Relaxed structures: Pnma YF3(101) on Fd-3m Ge(111)

1 cell of YF3(101) on 4 of Ge(111), with [010] along [1-21]; the film is strained by +3.8% and +1.4% in the plane and −1.8% along its normal. The learned potential PET-MAD placed the film on the substrate, for up to three pairs of terminations. DFT then relaxed up to 6 Å on each side of the interface, with the rest of the substrate held and the rest of the film rigid, and the same atoms of each slab alone.

The strained slab of Pnma YF3(101) alone (72 F and 24 Y atoms), relaxed in r2SCAN+rVV10:
96
Lattice="0 6.9296 0 -8.0016 0 0 0 0 34.56" pbc="T T F"
F -2.377 2.285 6.597
F -6.458 2.285 7.205
F -4.659 0.207 7.372
F -4.661 4.364 7.37
Y -0.546 2.284 7.827
F -7.867 0.078 8.091
Y -4.239 2.286 8.051
F -7.871 4.489 8.091
F -2.244 0.845 8.613
F -2.248 3.723 8.611
Y -5.79 5.75 8.65
Y -1.469 5.748 9.229
F -5.657 0.985 9.494
F -5.657 3.583 9.493
F -3.803 5.75 9.864
F -0.218 2.283 9.977
F -7.418 5.749 10.386
F -3.638 2.282 10.601
F -1.838 4.472 11.049
F -1.837 0.093 11.051
Y -5.875 2.285 11.312
Y -1.593 2.284 11.783
F -5.29 0.092 11.859
F -5.291 4.476 11.856
F -7.648 0.995 12.126
F -7.647 3.573 12.125
Y -3.388 5.746 12.231
Y -7.032 5.75 12.682
F -3.101 0.989 12.986
F -3.102 3.573 12.985
F -1.296 5.74 13.41
F -5.561 2.285 13.531
F -4.871 5.743 13.997
F -1.137 2.287 14.119
F -7.332 0.11 14.542
F -7.333 4.459 14.543
Y -3.403 2.28 14.845
Y -7.053 2.283 15.296
F -2.76 0.11 15.371
F -2.764 4.465 15.367
F -5.138 0.991 15.679
F -5.134 3.565 15.682
Y -0.847 5.746 15.753
Y -4.496 5.75 16.204
F -0.564 0.989 16.508
F -0.566 3.573 16.507
F -6.762 5.74 16.932
F -3.024 2.285 17.053
F -2.334 5.743 17.519
F -6.602 2.287 17.641
F -4.796 0.11 18.064
F -4.796 4.459 18.065
Y -0.866 2.28 18.367
Y -4.517 2.283 18.818
F -0.223 0.11 18.893
F -0.228 4.465 18.889
F -2.602 0.991 19.201
F -2.598 3.565 19.204
Y -6.312 5.746 19.276
Y -1.959 5.75 19.726
F -6.029 0.989 20.03
F -6.031 3.573 20.029
F -4.225 5.74 20.454
F -0.487 2.285 20.575
F -7.8 5.743 21.041
F -4.065 2.287 21.163
F -2.259 0.11 21.586
F -2.26 4.459 21.587
Y -6.331 2.28 21.889
Y -1.98 2.283 22.34
F -5.688 0.11 22.415
F -5.693 4.465 22.411
F -0.063 1.007 22.717
F -0.064 3.556 22.721
Y -3.764 5.748 22.794
Y -7.476 5.747 23.264
F -3.519 1.008 23.528
F -3.521 3.56 23.527
F -1.714 5.748 23.967
F -5.939 2.285 24.189
F -5.176 5.747 24.582
F -1.562 2.284 24.718
F -7.711 0.117 25.088
F -7.709 4.453 25.088
Y -3.891 2.284 25.352
Y -7.576 2.285 25.93
F -3.116 0.246 25.965
F -3.12 4.324 25.963
F -5.487 1.029 26.496
F -5.489 3.539 26.496
Y -1.139 5.751 26.524
Y -4.833 5.749 26.741
F -0.707 0.903 27.211
F -0.71 3.668 27.21
F -6.906 5.749 27.405
F -3.026 5.748 28.009
